Relaxed structures: Na2HgSe2

In Na2HgSe2, every Se atom was replaced by S or Te. Each began in the structure of Na2HgSe2, and the atoms and the lattice relaxed within its symmetry.

Na2HgSe2 (I4/mmm), relaxed in N12 (VASP):
{"group": "I4/mmm", "cell": {"a": 4.244, "c": 16.396}, "sites": [["Hg", "2a", 0, 0, 0], ["Na", "4e", 0, 0, 0.3354], ["Se", "4e", 0, 0, 0.1484]]}

Na2HgSe2 (I4/mmm), relaxed in LDA (Quantum ESPRESSO):
{"group": "I4/mmm", "cell": {"a": 4.14, "c": 15.981}, "sites": [["Hg", "2a", 0, 0, 0], ["Na", "4e", 0, 0, 0.3361], ["Se", "4e", 0, 0, 0.1506]]}

Na2HgSe2 (I4/mmm), relaxed in r2SCAN+D3(BJ) (our DFT code):
{"group": "I4/mmm", "cell": {"a": 4.194, "c": 16.226}, "sites": [["Hg", "2a", 0, 0, 0], ["Na", "4e", 0, 0, 0.3343], ["Se", "4e", 0, 0, 0.1495]]}

Na2HgS2 (I4/mmm), relaxed in r2SCAN (our DFT code):
{"group": "I4/mmm", "cell": {"a": 4.06, "c": 15.682}, "sites": [["Hg", "2a", 0, 0, 0], ["Na", "4e", 0, 0, 0.331], ["S", "4e", 0, 0, 0.1473]]}

Na2HgS2 (I4/mmm), relaxed in N12 (VASP):
{"group": "I4/mmm", "cell": {"a": 4.048, "c": 15.635}, "sites": [["Hg", "2a", 0, 0, 0], ["Na", "4e", 0, 0, 0.3309], ["S", "4e", 0, 0, 0.1472]]}

Na2HgS2 (I4/mmm), relaxed in LDA (Quantum ESPRESSO):
{"group": "I4/mmm", "cell": {"a": 3.965, "c": 15.358}, "sites": [["Hg", "2a", 0, 0, 0], ["Na", "4e", 0, 0, 0.3321], ["S", "4e", 0, 0, 0.1489]]}

Na2HgTe2 (I4/mmm), unstable to distortion according to a learned potential, relaxed in N12 (VASP):
{"group": "I4/mmm", "cell": {"a": 4.569, "c": 17.555}, "sites": [["Hg", "2a", 0, 0, 0], ["Na", "4e", 0, 0, 0.3392], ["Te", "4e", 0, 0, 0.149]]}

Na2HgTe2 (I4/mmm), unstable to distortion according to a learned potential, relaxed in LDA (Quantum ESPRESSO):
{"group": "I4/mmm", "cell": {"a": 4.45, "c": 17.042}, "sites": [["Hg", "2a", 0, 0, 0], ["Na", "4e", 0, 0, 0.3415], ["Te", "4e", 0, 0, 0.1524]]}

Na2HgS2 (I4/mmm), held on the lattice of Na2HgSe2, relaxed in r2SCAN (our DFT code):
{"group": "I4/mmm", "cell": {"a": 4.243, "c": 16.366}, "sites": [["Hg", "2a", 0, 0, 0], ["Na", "4e", 0, 0, 0.3334], ["S", "4e", 0, 0, 0.1425]]}

Na2HgS2 (I4/mmm), held on the lattice of Na2HgSe2, relaxed in PBEsol (our DFT code):
{"group": "I4/mmm", "cell": {"a": 4.228, "c": 16.274}, "sites": [["Hg", "2a", 0, 0, 0], ["Na", "4e", 0, 0, 0.3354], ["S", "4e", 0, 0, 0.1425]]}

Na2HgS2 (I4/mmm), held on the lattice of Na2HgSe2, relaxed in N12 (VASP):
{"group": "I4/mmm", "cell": {"a": 4.244, "c": 16.396}, "sites": [["Hg", "2a", 0, 0, 0], ["Na", "4e", 0, 0, 0.3346], ["S", "4e", 0, 0, 0.1417]]}

Na2HgS2 (I4/mmm), held on the lattice of Na2HgSe2, relaxed in LDA (Quantum ESPRESSO):
{"group": "I4/mmm", "cell": {"a": 4.141, "c": 15.977}, "sites": [["Hg", "2a", 0, 0, 0], ["Na", "4e", 0, 0, 0.3333], ["S", "4e", 0, 0, 0.1443]]}

Na2HgS2 (I4/mmm), held on the lattice of Na2HgSe2, relaxed in HSE06 (VASP):
{"group": "I4/mmm", "cell": {"a": 4.263, "c": 16.524}, "sites": [["Hg", "2a", 0, 0, 0], ["Na", "4e", 0, 0, 0.3348], ["S", "4e", 0, 0, 0.1411]]}
